Relaxed structures from a DFT study of an O vacancy near the interface of amorphous Al2O3 on amorphous SiO2

They can include metastable forms and reference structures, such as a clean host or a free molecule. Learned potentials proposed many of the starting structures, and made any amorphous part.

A periodic cell (Al104O295Si70, charge +2), relaxed in HSE06:
469
Lattice="11 11 0 -11 11 0 0 0 24.3453" pbc="T T T"
Al 5.344 12.007 0.111
Al 2.468 13.875 0.134
Al 2.392 19.393 0.061
Al 2.492 2.98 0.232
Al 2.549 8.21 0.179
Al -5.674 12.036 0.185
O 2.867 17.335 0.222
O 2.949 6.316 0.264
Si -3.922 7.432 0.334
Si 7.119 7.392 0.255
O 1.021 12.864 0.301
O 1.05 2.025 0.443
O -6.82 8.714 0.42
O 4.282 8.706 0.397
Si -2.106 16.115 0.388
Si -2.146 5.159 0.47
O 4.038 13.124 0.494
O 2.395 10.194 0.625
O -8.642 10.29 0.593
O -6.949 13.208 0.595
Al -4.995 15.819 0.6
Al 5.93 15.81 0.631
Al 0.917 11.143 0.737
Al -10.107 11.264 0.739
Al -0.502 13.734 0.839
Al -0.52 2.822 0.893
O -3.405 4.378 1.174
O -5.001 6.539 1.209
O 6.047 6.535 1.18
O -1.513 12.392 1.164
O 9.381 12.565 1.183
O -3.345 15.353 1.158
Al -1.196 18.825 1.187
O 8.035 8.278 1.289
O -3.026 8.292 1.415
Al -1.31 7.774 1.521
O -1.324 17.05 1.5
Al -7.198 10.039 1.633
O -1.417 6.016 1.671
Al 3.865 9.997 1.653
O 5.149 11.203 1.722
O 1.813 18.982 1.686
O 2.636 3.838 1.829
O 1.896 7.89 1.789
O -5.886 11.21 1.77
O 2.585 14.617 1.766
Al 2.398 6.176 2.03
Al 2.358 17.315 1.953
O -5.552 15.126 2.096
O 5.388 15.064 2.099
Al 4.124 13.897 2.189
Al -6.849 14.02 2.266
O -0.089 3.551 2.426
O -0.107 14.51 2.359
O 0.631 10.8 2.468
O -10.404 10.871 2.469
Al -2.494 12.229 2.563
Al 8.492 12.258 2.593
O -0.521 19.553 2.578
O -0.488 8.562 2.758
O -3.54 10.834 2.816
O 7.479 10.828 2.793
Al 1.291 9.124 2.941
Al 7.37 9.084 2.862
Al -0.673 16.151 2.935
O 1.174 16.487 2.927
Al 1.223 20.191 2.863
Al -3.909 4.098 3.036
Al -5.618 6.763 2.966
Al 5.431 6.752 2.952
O 5.76 8.45 2.967
O -5.29 8.452 3.045
Al -3.697 9.106 2.973
Al -3.859 15.112 3.013
Al -0.698 5.124 3.064
O 1.159 5.516 3.081
O -3.899 13.271 3.071
O 7.069 13.261 3.113
O 3.701 6.37 3.245
O 3.077 9.85 3.208
O -7.973 9.879 3.187
Al 1.477 14.637 3.205
O 3.644 17.409 3.2
Al 1.475 3.68 3.302
Al -5.084 11.888 3.29
Al 5.913 11.856 3.28
O 4.39 12.95 3.636
O -2.223 15.404 3.635
O -2.272 4.372 3.706
O -6.567 13.02 3.67
Al 0.328 0.857 3.911
O 1.668 1.978 3.897
O -4.664 5.595 3.939
Al 0.315 11.811 3.9
O -1.391 12.337 3.945
O 1.633 12.947 3.885
O -4.611 16.601 3.945
O 9.616 12.362 3.957
O 8.363 8.377 4.094
O -2.652 8.386 4.153
O -0.907 6.284 4.346
O -0.841 17.271 4.268
Al -0.826 18.995 4.314
O 2.735 15.027 4.427
O 2.776 4.041 4.484
Al -0.8 8.003 4.454
O 0.962 19.525 4.488
O 1.015 8.506 4.591
Al -7.144 10.255 4.691
Al 3.868 10.254 4.725
O -5.465 10.827 4.685
O 5.545 10.816 4.689
Al 3.003 16.711 4.794
Al 3.039 5.727 4.862
Al -7.826 13.315 5.029
Al 3.133 13.303 4.998
Al -1.846 16.184 5.311
Al -1.575 2.4 5.384
O -0.123 3.385 5.352
Al -1.91 5.198 5.38
O -10.737 10.873 5.427
O 0.225 10.859 5.443
Al -1.57 13.361 5.387
O -0.121 14.326 5.373
O -7.461 8.782 5.621
O 3.585 8.769 5.65
O -8.002 11.516 5.603
O 2.971 11.503 5.604
Al -4.809 5.928 5.782
Al 7.907 8.206 5.819
O 4.387 16.665 5.815
Al -4.747 16.922 5.784
O 4.442 5.683 5.851
Al -3.141 8.202 5.867
O -3.041 6.379 6.036
Al 1.911 8.287 6.04
O -2.621 14.636 6.005
O -2.966 17.377 6.007
Al 1.846 19.305 5.955
O -2.618 3.641 6.072
O -3.047 10.033 6.142
O 7.987 10.037 6.101
O 1.982 17.567 6.113
O 2.024 6.553 6.207
O -4.929 7.713 6.197
O 6.134 7.707 6.182
O -1.182 8.346 6.232
Al -4.514 11.027 6.242
Al 6.513 11.015 6.232
O -1.152 19.342 6.158
Al 9.703 10.434 6.414
Al -1.329 10.429 6.455
Al -9.406 11.127 6.581
Al 1.568 11.125 6.587
O -4.429 12.669 6.578
O 6.576 12.655 6.592
O -0.724 5.49 6.737
O -1.495 12.237 6.723
O 9.539 12.247 6.692
O -7.44 13.936 6.71
O 3.519 13.928 6.686
O -0.682 16.47 6.689
Al -6.303 8.518 6.912
Al 4.759 8.492 6.918
Al -0.009 3.948 6.998
Al -0.01 14.915 7
O -4.863 15.579 7.037
O 6.086 15.567 7.014
Al -3.854 14.154 7.144
Al 7.11 14.153 7.154
Al 4.377 4.526 7.296
O -9.327 9.491 7.34
O -5.431 9.994 7.264
O 5.614 9.976 7.262
Al 4.327 15.518 7.27
O 1.694 9.507 7.372
Al -1.183 17.884 7.594
O 1.275 1.448 7.675
O 1.561 4.216 7.66
Al -1.186 6.9 7.665
O 1.257 12.442 7.691
O 1.554 15.215 7.667
Al 1.841 16.927 7.841
Al 1.861 5.91 7.962
Al 2.521 2.791 8.233
O -0.9 10.489 8.187
O 10.112 10.492 8.153
Al 2.511 13.788 8.249
Al -0.484 1.32 8.301
O -0.866 3.116 8.339
Al -0.492 12.311 8.334
O 3.545 16.864 8.321
O 3.591 5.845 8.354
O -0.867 14.108 8.354
O 0.463 17.945 8.445
O 0.451 6.959 8.483
O -2.268 8.117 8.519
O -7.024 8.745 8.535
O 4.009 8.743 8.535
O -2.235 19.11 8.479
O -2.261 16.688 8.735
O -2.297 5.703 8.762
O -3.614 14.274 8.949
O 7.363 14.296 8.948
Al -8.595 9.369 9.01
Al 2.45 9.398 9.021
Al -5.305 9.604 9.006
Al 5.714 9.598 9.008
O -6.716 14.594 8.992
O 4.253 14.609 8.971
Al -2.082 9.708 9.229
Al 8.933 9.704 9.191
Al -2.016 4.046 9.319
O -3.693 10.383 9.325
O 7.321 10.375 9.317
Al -2.008 15.042 9.335
Al -3.284 6.998 9.414
Al -3.234 17.991 9.394
O -4.802 7.919 9.633
O 6.237 7.896 9.599
O -5.948 11.116 9.718
O 5.062 11.121 9.702
Al -5.135 14.619 9.841
Al 5.834 14.652 9.827
O 1.927 2.728 9.913
O -8.589 10.85 9.946
O 1.931 13.714 9.94
O 2.435 10.871 9.968
O -0.166 1.038 10.137
Al 3.766 5.295 10.126
O 1.758 5.457 10.098
Al 3.719 16.331 10.114
O -0.171 12.029 10.172
O 1.759 16.436 10.153
Al 0.68 17.858 10.224
Al 0.679 6.893 10.261
O 1.914 8.207 10.285
O 1.884 19.195 10.301
O -5.349 16.257 10.405
O 5.618 16.295 10.379
Al -4.337 11.624 10.533
Al 6.67 11.645 10.495
O -1.48 9.86 10.829
O 9.534 9.865 10.792
Al -9.427 12.239 10.782
Al 1.574 12.231 10.82
O -1.214 4.163 10.862
O -2.713 12.204 10.93
O 8.296 12.226 10.873
O -1.265 15.133 10.9
O -3.228 6.768 11.143
O 4.032 6.842 11.087
Al -6.994 10.815 11.085
Al 4.035 10.845 11.099
O -5.069 13.385 11.121
O 5.915 13.408 11.095
O -3.205 17.724 11.122
O 3.995 17.859 11.117
Al 1.505 3.963 11.229
Al 5.883 6.949 11.196
Al -5.154 6.962 11.232
O -0.68 7.278 11.199
Si -1.351 11.405 11.198
Si 9.649 11.411 11.152
O -0.676 18.233 11.167
Al 1.537 14.948 11.277
Si 2.981 7.974 11.567
Si 2.923 18.972 11.611
O 3.304 4.156 11.668
O 3.334 15.146 11.679
O 3.746 9.307 11.809
O -7.327 9.317 11.861
O -5.2 10.882 11.947
O 5.816 10.935 11.929
O -7.915 11.997 12.012
Si -1.954 7.091 12.147
O 3.074 11.95 12.089
Si -1.935 18.053 12.133
O 0.927 2.377 12.156
O -3.412 3.986 12.195
O 0.946 13.358 12.194
O -3.427 14.958 12.314
Si -1.834 4.302 12.35
Si -1.846 15.269 12.404
O 0.898 4.999 12.532
Si -4.584 13.927 12.631
Si 6.441 13.965 12.583
O 0.919 15.951 12.596
O 2.05 7.385 12.721
O 6.026 7.768 12.744
O -0.807 11.607 12.704
O 10.172 11.623 12.664
O -5 7.707 12.824
O 2.001 18.373 12.772
O -1.749 5.755 13.025
O -1.737 16.738 13.043
O -2.406 19.237 13.122
O -2.439 8.244 13.169
Si -0.244 2.012 13.256
Si 3.672 4.004 13.265
Si -0.215 12.992 13.306
O -5.729 14.827 13.339
O 5.324 14.869 13.326
Si 3.719 15.025 13.274
O -1.279 3.211 13.37
O -1.257 14.185 13.414
Si 1.649 6.011 13.502
Si -4.95 11.199 13.512
Si 6.112 11.251 13.486
O -4.188 12.646 13.541
O 6.872 12.698 13.496
Si -7.794 12.087 13.644
Si 1.655 16.979 13.56
Si 3.261 12.1 13.715
Si -3.937 8.367 13.826
Si 7.092 8.412 13.75
O 3.03 5.284 14.034
O -7.933 13.665 13.974
O 3.135 13.686 14
O 3.083 16.305 14.039
O 6.915 10.013 14.09
O -4.18 9.961 14.164
O -6.405 11.465 14.169
O 4.679 11.499 14.187
O -8.948 11.169 14.299
O 2.17 11.215 14.501
O 0.685 6.541 14.666
O 0.096 1.731 14.803
O 0.142 12.707 14.847
O 0.705 17.415 14.774
O 7.014 7.705 15.205
O -3.937 7.647 15.287
Si -9.95 11.634 15.474
Si 1.088 11.665 15.615
Si -0.102 6.601 16.042
O -1.297 5.492 16.072
O 0.321 10.409 16.247
Si 0.01 17.567 16.198
O 0.278 21.436 16.182
O -0.725 8.057 16.404
O -0.636 19.041 16.425
O -1.156 16.468 16.454
O -9.047 12.408 16.554
Si 6.863 7.828 16.79
O 1.84 12.445 16.789
Si -4.044 7.767 16.883
O 1.005 6.318 17.186
O 5.376 7.383 17.237
O 7.142 9.386 17.243
O -3.82 9.345 17.303
Si -0.325 9.361 17.282
O 1.163 17.388 17.304
Si -0.275 20.372 17.26
O -3.108 3.867 17.405
Si -2.235 5.26 17.367
O -5.494 7.252 17.371
O 8.115 12.126 17.49
O -3.248 17.685 17.5
O 1.69 3.843 17.595
O -3.071 6.628 17.586
O -2.868 12.189 17.612
O 1.845 14.887 17.691
Si -2.165 16.524 17.723
Si 1.902 2.281 17.865
O -2.802 15.014 17.906
O 3.185 8.417 17.989
O -7.628 8.506 18.03
Si 7.973 10.549 18.022
Si 1.856 5.356 18.112
O 3.393 5.792 18.146
O -1.544 10.031 18.095
O 9.478 9.996 18.07
Si -3.053 10.585 18.062
Si 1.929 13.349 18.089
Si 4.207 7.2 18.285
Si 7.732 13.506 18.286
Si 1.876 16.373 18.306
Si -6.705 7.215 18.4
O 3.416 16.851 18.391
O 0.794 20.021 18.405
O -1.113 5.041 18.539
O 0.658 8.902 18.472
Si -2.994 13.541 18.567
O -7.719 13.043 18.665
O 0.684 1.731 18.837
O 3.321 13.003 18.843
O 6.274 13.167 18.926
Si -8.75 9.071 19.044
O -1.32 17.089 18.992
Si 2.135 9.012 19.053
O 0.757 12.948 19.157
O -4.472 13.331 19.242
O 2.469 10.553 19.305
O -8.477 10.602 19.427
O -3.865 10.758 19.474
O 7.242 10.765 19.471
O -2.375 2.771 19.663
O 1.179 5.42 19.652
O 1.069 16.347 19.725
O -1.947 13.483 19.83
Si -0.311 4.917 19.894
O 4.668 7.253 19.854
Si 3.274 11.796 19.915
Si -7.766 11.961 19.864
O -6.218 7.333 19.956
Si 6.24 11.931 20.003
Si -4.727 11.983 20.117
O 4.763 11.342 20.236
O -6.283 11.628 20.282
Si -0.386 16.833 20.285
Si 0.666 1.783 20.45
O 2.3 8.141 20.418
O 2.362 19.143 20.37
O -0.09 3.302 20.655
Si 0.78 12.544 20.721
Si -1.806 3.416 21.013
O -1.518 5.044 21.008
O -0.091 11.203 21.015
O -8.806 12.637 20.971
Si -7.33 7.542 21.123
Si 3.646 7.523 21.087
O -1.273 15.76 21.104
O 2.333 12.302 21.167
Si -1.464 14.197 21.214
O -0.349 0.906 21.296
O 6.649 12.494 21.439
O -0.163 17.983 21.364
O -4.333 12.204 21.636
O 0.008 13.627 21.619
O -0.715 20.383 21.761
O 3.357 17.199 21.946
O 3.364 6.195 21.955
O -0.895 8.988 21.971
O -6.724 8.637 22.143
O 4.295 8.61 22.087
Si -0.905 10.598 22.238
O -2.391 2.844 22.355
Si 10.106 10.827 22.425
O -2.532 13.88 22.382
Si -0.011 19.112 22.504
O 8.561 11.234 22.694
O -2.227 11.3 22.742
Si 7.636 12.548 22.698
Si -3.307 12.532 22.8
O 1.522 19.325 22.95
O 1.596 8.237 23.087
Si 0.088 8.66 23.223
O 2.47 4.088 23.288
Si 3.454 5.351 23.324
O 5.197 10.713 23.345
O 2.463 15.064 23.268
Si 3.405 16.358 23.323
Si 5.098 9.143 23.351
Si -5.961 9.18 23.42
O -5.93 10.753 23.429
O 6.495 8.332 23.482
O -4.533 8.421 23.596
O -6.029 15.868 23.604
O 4.936 15.899 23.616
O 0.047 10.363 23.657
O -0.105 21.819 23.792
O -3.016 17.196 23.881
O -0.788 18.83 23.892
O -2.976 6.302 23.963
O 6.792 12.837 24.026
O -1.06 4.172 24.24
O -4.132 12.72 24.162
O -1.051 15.075 24.196
O -0.649 7.844 24.325

A periodic cell (Al104O295Si70, charge +1, net moment 1 μB), relaxed in HSE06:
469
Lattice="11 11 0 -11 11 0 0 0 24.3453" pbc="T T T"
Al 2.356 19.427 0.048
Al 5.394 12.032 0.103
Al 2.478 13.867 0.118
Al 2.496 2.914 0.195
Al 2.542 8.231 0.171
Al -5.653 11.997 0.155
O 2.849 17.324 0.206
O 2.943 6.332 0.278
Si -3.922 7.406 0.326
Si 7.127 7.388 0.274
O 1.018 12.874 0.288
O 1.042 1.958 0.407
O -6.837 8.705 0.389
O 4.268 8.729 0.424
Si -2.12 16.106 0.413
Si -2.136 5.138 0.456
O 4.054 13.124 0.475
O -6.921 13.173 0.549
O 2.366 10.226 0.608
O -8.64 10.296 0.612
Al -5.006 15.82 0.607
Al 5.939 15.785 0.612
Al 0.873 11.156 0.721
Al -10.14 11.217 0.785
Al -0.499 13.732 0.842
Al -0.499 2.795 0.884
O -3.396 4.375 1.178
O -5.002 6.517 1.201
O 6.058 6.533 1.204
O -1.483 12.363 1.165
O 9.425 12.53 1.218
O -3.365 15.318 1.155
Al -1.16 18.74 1.231
O 8.082 8.274 1.278
O -3.031 8.268 1.411
Al -1.309 7.765 1.509
Al -7.194 10.013 1.633
Al 3.834 10.064 1.622
O -1.427 16.997 1.609
O -1.398 6.006 1.653
O 5.155 11.228 1.724
O 1.841 18.991 1.693
O 2.633 3.723 1.815
O 1.88 7.923 1.781
O -5.875 11.182 1.754
O 2.592 14.594 1.762
Al 2.35 17.311 1.935
Al 2.399 6.233 2.03
O 5.397 15.049 2.089
O -5.567 15.11 2.097
Al 4.137 13.88 2.172
Al -6.834 13.961 2.227
O -0.076 3.526 2.427
O -0.111 14.474 2.383
O -10.394 10.844 2.525
O 0.618 10.811 2.464
Al -2.49 12.206 2.552
Al 8.507 12.246 2.609
O -0.49 19.501 2.604
O -0.496 8.56 2.751
O -3.533 10.808 2.809
O 7.489 10.818 2.801
Al 1.28 9.146 2.934
Al 7.411 9.072 2.863
O 1.158 16.474 2.897
Al 1.24 20.17 2.891
Al -3.897 4.091 3.026
Al -0.682 5.108 3.043
O 1.182 5.498 3.04
Al -5.624 6.738 2.952
Al 5.445 6.748 2.964
O -5.291 8.428 3.041
O 5.813 8.431 3.004
Al -3.696 9.079 2.964
Al -3.869 15.088 3.011
Al -0.689 16.102 2.976
O -3.903 13.243 3.055
O 7.082 13.255 3.123
O 3.704 6.387 3.245
O -7.954 9.861 3.199
O 3.079 9.874 3.192
Al 1.488 14.633 3.193
O 3.636 17.394 3.195
Al 1.505 3.656 3.266
Al -5.082 11.857 3.276
Al 5.924 11.853 3.28
O 4.393 12.952 3.638
O -2.261 4.373 3.698
O -6.57 12.986 3.657
O -2.238 15.352 3.679
Al 0.326 0.847 3.944
O 1.662 1.968 3.928
O -4.666 5.58 3.935
Al 0.308 11.821 3.898
O -1.401 12.329 3.947
O 1.633 12.947 3.897
O 9.611 12.342 3.992
O -4.616 16.578 3.951
O -2.651 8.365 4.15
O -2.603 19.368 4.105
O -0.872 6.265 4.337
O -0.831 17.233 4.304
Al -0.805 18.961 4.34
Al -0.796 7.987 4.443
O 2.725 15.032 4.433
O 2.779 4.034 4.475
O 0.974 19.514 4.521
O 1.019 8.508 4.578
Al -7.137 10.245 4.704
Al 3.873 10.261 4.712
O -5.455 10.81 4.686
O 5.552 10.819 4.693
Al 3.043 5.718 4.849
Al 3.005 16.712 4.8
Al -7.826 13.307 5.026
Al 3.136 13.306 4.995
Al -1.851 16.164 5.343
Al -1.579 2.377 5.417
O -0.133 3.359 5.384
Al -1.889 5.18 5.369
O 0.229 10.857 5.436
Al -1.585 13.367 5.38
O -0.139 14.34 5.374
O -10.738 10.866 5.464
O -7.451 8.772 5.639
O 3.59 8.776 5.642
O -7.994 11.505 5.617
O 2.979 11.504 5.604
O 4.438 5.678 5.849
Al -4.799 5.917 5.775
Al 7.909 8.195 5.82
O 4.393 16.666 5.815
Al -4.751 16.912 5.786
Al -3.132 8.189 5.864
O -3.028 6.364 6.02
Al 1.918 8.289 6.026
O -2.624 14.627 6.044
O -2.975 17.366 6.011
Al 1.859 19.299 5.987
O -2.623 3.635 6.072
O -3.04 10.023 6.139
O 7.995 10.026 6.109
O 1.985 17.559 6.135
O 2.025 6.554 6.191
O -4.915 7.699 6.212
O 6.133 7.701 6.188
O -1.174 8.332 6.224
Al -4.509 11.015 6.241
Al 6.523 11.012 6.231
O -1.151 19.316 6.187
Al -1.324 10.43 6.444
Al 9.707 10.423 6.445
Al -9.397 11.126 6.601
Al 1.573 11.124 6.578
O 6.583 12.649 6.599
O -4.432 12.655 6.594
O -0.714 5.482 6.736
O -1.49 12.234 6.712
O 9.528 12.233 6.732
O -7.446 13.932 6.712
O 3.523 13.93 6.684
O -0.694 16.464 6.726
Al -6.291 8.503 6.927
Al 4.761 8.499 6.916
Al -0.007 3.938 7.016
Al -0.012 14.909 7.007
O -4.874 15.571 7.043
O 6.087 15.565 7.019
Al -3.867 14.144 7.159
Al 7.11 14.151 7.157
Al 4.366 4.525 7.294
O -5.425 9.986 7.266
O 5.626 9.976 7.266
Al 4.329 15.519 7.27
O -9.315 9.493 7.363
O 1.696 9.504 7.363
Al -1.182 17.893 7.614
O 1.28 1.444 7.698
O 1.565 4.215 7.674
Al -1.177 6.897 7.655
O 1.258 12.44 7.684
O 1.554 15.21 7.667
Al 1.863 5.914 7.942
Al 1.836 16.92 7.868
Al 2.526 2.789 8.25
O -0.902 10.486 8.179
O 10.123 10.481 8.184
Al 2.514 13.784 8.244
Al -0.479 1.313 8.329
O 3.587 5.856 8.35
Al -0.492 12.307 8.326
O 3.548 16.861 8.326
O -0.862 3.112 8.36
O -0.868 14.1 8.359
O 0.459 6.958 8.477
O -2.262 8.116 8.51
O -7.018 8.75 8.55
O 4.01 8.751 8.531
O 0.46 17.954 8.459
O -2.233 19.114 8.511
O -2.289 5.698 8.754
O -2.276 16.692 8.752
Al -8.584 9.383 9.032
Al 2.449 9.397 9.016
Al -5.311 9.61 9.011
Al 5.721 9.608 9.011
O -3.617 14.278 8.958
O 7.363 14.294 8.952
O -6.723 14.603 8.991
O 4.252 14.602 8.97
Al -2.089 9.709 9.219
Al 8.94 9.705 9.226
Al -2.017 4.045 9.329
O -3.699 10.388 9.327
O 7.329 10.385 9.332
Al -2.005 15.044 9.335
Al -3.275 6.994 9.403
Al -3.244 17.996 9.41
O -4.794 7.914 9.609
O 6.232 7.912 9.615
O -5.958 11.12 9.725
O 5.067 11.128 9.704
Al -5.14 14.645 9.835
Al 5.832 14.651 9.827
O 1.937 2.723 9.935
O 1.923 13.717 9.931
O -8.585 10.862 9.975
O 2.434 10.873 9.958
Al 3.757 5.317 10.128
O 1.766 5.458 10.108
Al 3.716 16.327 10.117
O 1.751 16.444 10.138
O -0.166 1.041 10.167
O -0.172 12.026 10.165
Al 0.674 17.871 10.238
Al 0.685 6.889 10.256
O 1.911 8.211 10.286
O 1.883 19.203 10.31
O -5.355 16.283 10.395
O 5.613 16.293 10.375
Al -4.346 11.644 10.523
Al 6.674 11.652 10.509
O -1.487 9.864 10.819
O 9.531 9.874 10.83
Al -9.427 12.243 10.82
Al 1.572 12.234 10.812
O -1.23 4.16 10.876
O -2.716 12.213 10.917
O 8.296 12.23 10.909
O -1.222 15.148 10.886
O -3.23 6.752 11.131
O 4.023 6.857 11.103
Al -6.99 10.832 11.116
Al 4.034 10.849 11.094
O -5.08 13.412 11.112
O 5.917 13.415 11.102
O -3.212 17.745 11.14
O 3.993 17.858 11.112
Al 1.522 3.966 11.247
Al -5.155 6.973 11.203
Al 5.875 6.968 11.213
O -0.686 7.27 11.176
Si -1.356 11.407 11.188
Si 9.653 11.421 11.191
O -0.681 18.252 11.183
Al 1.516 14.953 11.261
Si 2.965 7.986 11.581
Si 2.928 18.975 11.615
O 3.319 4.167 11.671
O 3.316 15.152 11.672
O 3.729 9.322 11.819
O -7.316 9.315 11.86
O -5.214 10.936 11.95
O 5.807 10.94 11.934
Si -1.954 7.085 12.133
O -7.939 11.97 12.081
O 3.076 11.97 12.067
O 0.937 2.391 12.181
O -3.417 3.993 12.226
O 0.936 13.362 12.185
O -3.408 14.984 12.24
Si -1.941 18.07 12.15
Si -1.837 4.301 12.369
Si -1.826 15.285 12.382
O 0.906 5.005 12.538
Si -4.572 13.976 12.605
Si 6.43 13.974 12.595
O 0.906 15.963 12.578
O 2.024 7.401 12.729
O -5 7.797 12.745
O -0.817 11.611 12.695
O 10.191 11.635 12.697
O 6.018 7.777 12.767
O 2 18.377 12.771
O -1.746 5.761 13.027
O -1.734 16.744 13.043
O -2.431 8.256 13.133
O -2.416 19.237 13.156
Si -0.224 2.026 13.294
Si 3.697 4.042 13.27
Si -0.225 12.995 13.297
O -5.698 14.891 13.322
O 5.304 14.88 13.32
Si 3.699 15.03 13.268
O -1.274 3.214 13.387
O -1.27 14.188 13.397
Si 1.642 6.02 13.518
Si -4.921 11.262 13.506
Si 6.096 11.258 13.493
O -4.162 12.708 13.523
O 6.85 12.706 13.509
Si 1.636 16.984 13.555
Si -7.769 12.116 13.711
Si 3.246 12.105 13.696
Si -3.935 8.433 13.759
Si 7.079 8.422 13.781
O 3.046 5.321 14.025
O -7.886 13.704 13.992
O 3.118 13.689 13.99
O 3.06 16.305 14.036
O -4.106 10.033 14.104
O 6.907 10.028 14.097
O -6.358 11.508 14.198
O 4.657 11.5 14.183
O 2.14 11.212 14.447
O -8.874 11.235 14.474
O 0.668 6.51 14.683
O 0.137 1.765 14.834
O 0.132 12.716 14.837
O 0.672 17.417 14.755
O -4.024 7.729 15.209
O 6.985 7.74 15.244
Si -9.957 11.677 15.593
Si 1.079 11.657 15.585
Si -0.079 6.573 16.09
O -1.289 5.494 16.177
O 0.316 10.402 16.207
Si -0.026 17.574 16.18
O 0.235 21.427 16.166
O -0.691 8.045 16.409
O -1.199 16.482 16.434
O -0.663 19.046 16.407
Si -4.15 7.866 16.799
Si 6.84 7.877 16.835
O -9.204 12.397 16.799
O 1.859 12.419 16.75
O 1.053 6.298 17.195
O -3.887 9.439 17.233
O -5.607 7.358 17.266
O 5.369 7.377 17.281
Si -0.316 9.362 17.262
O 7.102 9.447 17.269
O 1.131 17.384 17.279
Si -0.308 20.372 17.257
Si -2.267 5.427 17.471
O -3.216 6.727 17.471
O -3.241 17.745 17.531
O -2.991 3.957 17.582
O -2.87 12.223 17.569
O 8.18 12.191 17.584
O 1.808 14.877 17.6
O 1.644 3.819 17.714
Si -2.185 16.554 17.724
O -2.834 15.047 17.907
O 3.167 8.387 17.991
O -7.737 8.475 17.99
O -1.56 10.032 18.029
Si -3.052 10.618 18.014
Si 1.925 13.35 18.034
Si 1.827 2.287 18.117
O 9.447 9.983 18.065
Si 7.971 10.602 18.053
Si 1.811 5.335 18.215
O 3.373 5.761 18.209
Si 1.861 16.35 18.247
Si -6.769 7.221 18.337
Si 4.182 7.166 18.311
O 3.402 16.824 18.318
O 0.731 20.008 18.424
O 0.665 8.964 18.476
Si -3.013 13.559 18.545
Si 7.956 13.583 18.458
O -1.319 5.648 18.742
O -7.734 13.056 18.822
O 3.326 13.053 18.788
Si 2.151 9.042 19.046
Si -8.804 9.063 19.042
O -1.305 17.09 18.979
O 0.758 12.943 19.107
O 6.497 13.295 19.139
O 0.709 1.774 19.192
O 2.53 10.582 19.246
O -4.485 13.317 19.214
O -8.474 10.584 19.381
O -3.768 10.776 19.475
O 7.261 10.786 19.511
O -1.995 2.793 19.706
O 1.106 5.468 19.685
O 1.074 16.29 19.676
O -1.96 13.489 19.805
O -6.259 7.32 19.89
O 4.65 7.263 19.879
Si 3.309 11.842 19.858
Si -7.724 11.883 19.936
Si -0.435 5.914 20.057
Si -4.702 11.96 20.09
Si 6.311 11.976 20.079
O 4.802 11.429 20.176
O -6.218 11.472 20.2
Si -0.362 16.803 20.259
O 2.305 8.213 20.439
O 2.339 19.133 20.365
Si 0.796 12.546 20.673
Si 0.766 1.534 20.806
O -0.062 11.197 20.978
Si -1.465 3.389 21.137
Si -7.341 7.528 21.086
Si 3.628 7.543 21.106
O 2.352 12.328 21.11
O -1.273 15.753 21.081
O -1.184 4.979 21.166
O -8.639 12.42 21.188
Si -1.464 14.19 21.188
O 0.017 0.224 21.342
O -0.076 17.929 21.346
O -0.015 2.756 21.5
O -4.359 12.249 21.615
O 6.622 12.372 21.582
O 0.013 13.62 21.575
O -0.897 8.992 21.942
O 3.352 17.191 21.928
O 3.333 6.219 21.977
O -6.712 8.61 22.107
O 4.293 8.614 22.12
O -1.097 20.093 22.108
Si -0.898 10.603 22.192
O -2.541 3.035 22.293
O -2.514 13.877 22.374
Si 10.111 10.623 22.551
Si -0.045 18.948 22.591
O -2.231 11.299 22.672
O 8.729 11.434 22.708
Si 7.7 12.668 22.726
Si -3.306 12.531 22.768
O 1.475 19.377 22.938
O 1.586 8.249 23.087
Si 0.075 8.666 23.2
O 2.479 4.086 23.314
Si 3.441 5.358 23.334
O 2.463 15.055 23.253
Si 3.399 16.355 23.309
Si -5.964 9.149 23.393
Si 5.097 9.152 23.378
O -5.902 10.721 23.396
O 5.19 10.718 23.379
O 6.491 8.339 23.519
O -4.538 8.388 23.586
O 0.033 10.375 23.627
O -6.031 15.899 23.608
O 4.928 15.897 23.613
O -3.03 17.183 23.897
O -2.97 6.282 23.957
O -0.6 18.413 24.011
O -0.194 21.555 23.988
O 6.852 12.869 24.087
O -4.105 12.681 24.151
O -1.052 15.08 24.221
O -1.052 4.141 24.253
O -0.669 7.867 24.309
